Relaxed crystal structures

CeB4 (P4/mbm), relaxed in PBEsol:
{"group": "P4/mbm", "cell": {"a": 7.128, "c": 4.042}, "sites": [["Ce", "4g", 0.1872, 0.6872, 0], ["B", "4e", 0, 0, 0.202], ["B", "4h", 0.4123, 0.9123, 0.5], ["B", "8j", 0.0387, 0.1765, 0.5]]}

UB4 (P4/mbm), relaxed in r2SCAN:
{"group": "P4/mbm", "cell": {"a": 7.096, "c": 4.013}, "sites": [["U", "4g", 0.1887, 0.6887, 0], ["B", "4e", 0, 0, 0.2004], ["B", "4h", 0.4122, 0.9122, 0.5], ["B", "8j", 0.0377, 0.1774, 0.5]]}

Y4ScSi2B8 (P4/mbm), relaxed in r2SCAN:
{"group": "P4/mbm", "cell": {"a": 7.183, "c": 7.936}, "sites": [["Sc", "2a", 0, 0, 0], ["Y", "8k", 0.1812, 0.6812, 0.2713], ["Si", "4g", 0.3828, 0.8828, 0], ["B", "4e", 0, 0, 0.3349], ["B", "4h", 0.4095, 0.9095, 0.5], ["B", "8j", 0.0392, 0.172, 0.5]]}

La4YSi2B8 (P4/mbm), relaxed in r2SCAN:
{"group": "P4/mbm", "cell": {"a": 7.447, "c": 8.788}, "sites": [["Y", "2a", 0, 0, 0], ["La", "8k", 0.1803, 0.6803, 0.2731], ["Si", "4g", 0.3865, 0.8865, 0], ["B", "4e", 0, 0, 0.3551], ["B", "4h", 0.4071, 0.9071, 0.5], ["B", "8j", 0.0395, 0.1704, 0.5]]}
